Relaxed structures: ZnAg11Nb4S16

A second Zn atom was put on Ag sites at different distances from the first, in Zn-doped Ag3NbS4. All runs used one cell of 32 atoms, in which the atoms and the lattice relaxed.

ZnAg11Nb4S16 (I-42m), spin-polarized, relaxed in r2SCAN:
{"group": "I-42m", "cell": {"a": 12.024, "c": 12.173}, "sites": [["Ag", "2a", 0, 0, 0], ["Ag", "4c", 0, 0.5, 0], ["Ag", "16j", 0.0015, 0.2483, 0.2566], ["Nb", "4d", 0, 0.5, 0.25], ["Nb", "4e", 0, 0, 0.2439], ["S", "8i", 0.1045, 0.1045, 0.6265], ["S", "8i", 0.1133, 0.1133, 0.1373], ["S", "16j", 0.1096, 0.3853, 0.8609], ["Zn", "2b", 0, 0, 0.5]]}

ZnAg11Nb4S16 (I-42m), spin-polarized, relaxed in PBEsol:
{"group": "I-42m", "cell": {"a": 11.789, "c": 11.972}, "sites": [["Ag", "2a", 0, 0, 0], ["Ag", "4c", 0, 0.5, 0], ["Ag", "16j", 0.0013, 0.2486, 0.2545], ["Nb", "4d", 0, 0.5, 0.25], ["Nb", "4e", 0, 0, 0.2428], ["S", "8i", 0.1067, 0.1067, 0.6271], ["S", "8i", 0.1153, 0.1153, 0.1344], ["S", "16j", 0.1124, 0.384, 0.8629], ["Zn", "2b", 0, 0, 0.5]]}

ZnAg11Nb4S16 (I-42m), spin-polarized, relaxed in HSE06:
{"group": "I-42m", "cell": {"a": 12.165, "c": 12.306}, "sites": [["Ag", "2a", 0, 0, 0], ["Ag", "4c", 0, 0.5, 0], ["Ag", "16j", 0.0016, 0.2483, 0.2561], ["Nb", "4d", 0, 0.5, 0.25], ["Nb", "4e", 0, 0, 0.2439], ["S", "8i", 0.1025, 0.1025, 0.6292], ["S", "8i", 0.1111, 0.1111, 0.1392], ["S", "16j", 0.1077, 0.3878, 0.8588], ["Zn", "2b", 0, 0, 0.5]]}

ZnAg5Nb2S8 (P1), close pair, spin-polarized, relaxed in r2SCAN:
32
Lattice="6.0509 5.9564 6.0492 -6.0641 5.9853 -6.0649 -6.0176 -5.972 6.0312" pbc="T T T"
Nb -2.954 8.977 -2.955
Ag -6.088 2.998 -2.945
S -4.362 4.346 -1.663
S -7.845 1.771 -1.488
Ag -2.948 3.003 0
S -4.337 1.576 1.621
S 1.635 7.659 1.636
S -1.665 10.257 1.598
S -7.681 -1.628 1.666
S -1.532 4.285 1.747
S -4.406 7.546 1.678
Ag -9.103 0.048 2.943
Ag -6.045 2.935 2.888
Zn 0.039 3.044 2.943
Ag 2.923 5.933 2.925
Nb -3.084 2.973 2.992
Nb 3.011 8.954 3.009
Ag -6.017 -2.972 3.079
Ag -2.896 -0.009 3.065
Ag -2.966 5.961 3.122
S -1.454 1.756 4.235
S 1.52 4.255 4.313
S 4.333 7.555 4.331
S -7.665 1.608 4.378
S -4.42 4.286 4.364
S -4.274 -1.685 4.496
Ag 2.93 2.918 6.037
Ag -2.916 2.98 5.992
Zn -3.077 -2.926 6.068
S -1.709 -1.714 7.548
S -4.385 -4.145 7.661
Nb 3.027 2.958 8.999

ZnAg5Nb2S8 (C222), far pair, spin-polarized, relaxed in r2SCAN:
{"group": "C222", "cell": {"a": 11.957, "b": 12.235, "c": 5.966}, "sites": [["Ag", "2d", 0, 0, 0.5], ["Ag", "4g", 0, 0.2632, 0], ["Ag", "4k", 0.25, 0.25, 0.4935], ["Nb", "4h", 0, 0.2438, 0.5], ["S", "8l", 0.1071, 0.3729, 0.7056], ["S", "8l", 0.1114, 0.1378, 0.2667], ["Zn", "2c", 0, 0.5, 0.5]]}

ZnAg5Nb2S8 (C222), far pair, spin-polarized, relaxed in PBEsol:
{"group": "C222", "cell": {"a": 11.726, "b": 12.087, "c": 5.852}, "sites": [["Ag", "2d", 0, 0, 0.5], ["Ag", "4g", 0, 0.2589, 0], ["Ag", "4k", 0.25, 0.25, 0.4936], ["Nb", "4h", 0, 0.2427, 0.5], ["S", "8l", 0.1086, 0.3719, 0.7108], ["S", "8l", 0.1139, 0.1349, 0.2646], ["Zn", "2c", 0, 0.5, 0.5]]}

ZnAg5Nb2S8 (C222), far pair, spin-polarized, relaxed in HSE06:
{"group": "C222", "cell": {"a": 12.098, "b": 12.372, "c": 6.036}, "sites": [["Ag", "2d", 0, 0, 0.5], ["Ag", "4g", 0, 0.2623, 0], ["Ag", "4k", 0.25, 0.25, 0.4929], ["Nb", "4h", 0, 0.2438, 0.5], ["S", "8l", 0.1048, 0.3703, 0.702], ["S", "8l", 0.1095, 0.1396, 0.2716], ["Zn", "2c", 0, 0.5, 0.5]]}
